Relaxed structures: BaTiO3/Ba0.5Sr0.5HfO3 on SrZr0.5Sn0.5O3(001)

Each layer is strained to the substrate's lattice, and an alloy is one ordered cell. In a superlattice, the layers' middles were held while the interfaces relaxed.

Bulk BaTiO3, strained in its (001) plane, started from a⁻a⁻c⁻ tilts (BaTiO3), relaxed in r2SCAN:
{"group": "P4/mmm", "cell": {"a": 4.079, "c": 3.937}, "sites": [["Ba", "1d", 0.5, 0.5, 0.5], ["O", "1b", 0, 0, 0.5], ["O", "2f", 0, 0.5, 0], ["Ti", "1a", 0, 0, 0]]}

Bulk Ba0.5Sr0.5HfO3, strained in its (001) plane, started from a⁻a⁻c⁺ tilts (Ba0.5Sr0.5HfO3), relaxed in r2SCAN:
{"group": "Cmcm", "cell": {"a": 8.157, "b": 8.157, "c": 8.345}, "sites": [["Ba", "4c", 0, 0.007, 0.75], ["Hf", "8d", 0.25, 0.25, 0], ["O", "8e", 0.2243, 0, 0], ["O", "8f", 0, 0.2811, 0.5307], ["O", "8g", 0.2194, 0.2567, 0.25], ["Sr", "4c", 0, 0.4922, 0.25]]}

Bulk Ba0.5Sr0.5HfO3, strained in its (001) plane, started from a⁻a⁻c⁻ tilts (Ba0.5Sr0.5HfO3), relaxed in r2SCAN:
{"group": "P2/c", "cell": {"a": 5.768, "b": 5.768, "c": 8.38, "beta": 90.0}, "sites": [["Ba", "2f", 0.5, 0.5, 0.75], ["Hf", "2c", 0, 0.5, 0], ["Hf", "2d", 0.5, 0, 0], ["O", "2e", 0, 0.4993, 0.25], ["O", "2f", 0.5, 0.0004, 0.25], ["O", "4g", 0.2063, 0.2063, 0.5003], ["O", "4g", 0.2869, 0.2869, 0.9998], ["Sr", "2e", 0, 0.0002, 0.25]]}

A superlattice of the two layers (18 Ba, 11 Hf, 72 O, 6 Sr and 13 Ti atoms), relaxed in r2SCAN:
120
Lattice="5.768 0 0 0 5.768 0 0 -0.0013 48.6349" pbc="T T T"
O 1.455 1.508 0.117
O 4.279 1.473 0.112
Ti 2.884 2.869 0.116
O 1.484 4.293 0.119
O 4.319 4.259 0.118
Hf 0 5.756 0.092
O 5.766 0.017 2.14
O 2.888 2.88 2.076
Sr 5.766 2.873 2.086
Ba 2.883 5.763 2.083
Hf 0 0 4.214
O 1.654 1.233 4.203
O 4.575 1.692 4.203
Hf 2.885 2.883 4.191
O 1.195 4.076 4.19
O 4.116 4.534 4.197
Ba 2.885 0 6.287
Sr 0.001 2.886 6.287
O 2.884 2.886 6.283
O 0 5.763 6.295
Hf 0 0 8.38
O 4.113 1.228 8.382
O 1.19 1.693 8.377
Hf 2.884 2.884 8.38
O 4.578 4.074 8.382
O 1.655 4.539 8.378
O 0.003 -0.001 10.475
Ba 2.884 -0.001 10.475
Sr 0.001 2.883 10.475
O 2.88 2.883 10.475
Hf 0 -0.001 12.569
O 1.655 1.228 12.571
O 4.578 1.693 12.567
Hf 2.884 2.883 12.569
O 1.19 4.073 12.572
O 4.113 4.538 12.568
Ba 2.884 -0.001 14.664
O 5.765 -0.001 14.664
O 2.888 2.883 14.664
Sr 5.767 2.883 14.664
Hf 5.766 0 16.76
O 4.109 1.226 16.752
O 1.189 1.695 16.755
Hf 2.884 2.882 16.76
O 4.578 4.073 16.765
O 1.654 4.538 16.766
O 5.76 0.024 18.855
Sr 0 2.876 18.865
O 2.892 2.871 18.856
Ba 2.881 5.766 18.859
O 1.642 1.241 20.949
Hf 2.892 2.885 20.946
O 1.2 4.087 20.923
O 4.121 4.529 20.934
Hf 0.005 5.766 20.946
O 4.566 1.686 20.978
O 5.744 5.745 23.046
Ba 2.926 0.005 23.055
Sr 0.096 2.878 23.069
O 2.797 2.897 23.052
O 1.354 1.417 24.968
O 4.27 1.486 24.954
Ti 3.051 2.887 24.978
O 4.292 4.264 24.967
O 1.38 4.364 24.98
Ti 0.154 5.764 24.979
O 0 0 26.968
Ba 2.885 0 26.97
Ba 0.007 2.881 26.966
O 2.895 2.879 26.963
Ti 5.616 0 28.937
O 4.4 1.398 28.943
O 1.519 1.482 28.939
Ti 2.736 2.883 28.938
O 1.519 4.281 28.937
O 4.398 4.368 28.941
O 2.91 2.883 30.922
Ba 5.739 2.883 30.934
O 0.027 5.766 30.923
Ba 2.854 5.767 30.935
Ti 0 -0.001 32.887
O 1.442 1.441 32.887
O 4.326 1.441 32.887
Ti 2.884 2.883 32.887
O 1.442 4.325 32.887
O 4.326 4.325 32.887
O 0 -0.001 34.855
Ba 2.884 -0.001 34.855
Ba 0 2.883 34.855
O 2.884 2.883 34.855
Ti 0 -0.001 36.824
O 1.442 1.441 36.824
O 4.326 1.441 36.824
Ti 2.884 2.883 36.824
O 1.442 4.325 36.824
O 4.326 4.325 36.824
O 0 -0.001 38.792
Ba 2.884 -0.001 38.792
Ba 0 2.883 38.792
O 2.884 2.883 38.792
Ti 0 0.146 40.765
O 1.4 1.366 40.771
O 4.368 1.366 40.771
Ti 2.884 3.032 40.782
O 1.482 4.252 40.773
O 4.287 4.252 40.774
O 0 -0.001 42.742
Ba 2.884 -0.001 42.741
Ba 0 2.876 42.741
O 2.884 2.879 42.744
O 1.488 1.506 44.724
O 4.282 1.508 44.725
Ti 2.884 2.729 44.742
O 1.401 4.387 44.72
O 4.365 4.39 44.721
Ti 0 5.608 44.699
O 0.002 0.034 46.65
Ba 0 2.847 46.698
O 2.883 2.907 46.709
Ba 2.884 5.723 46.689
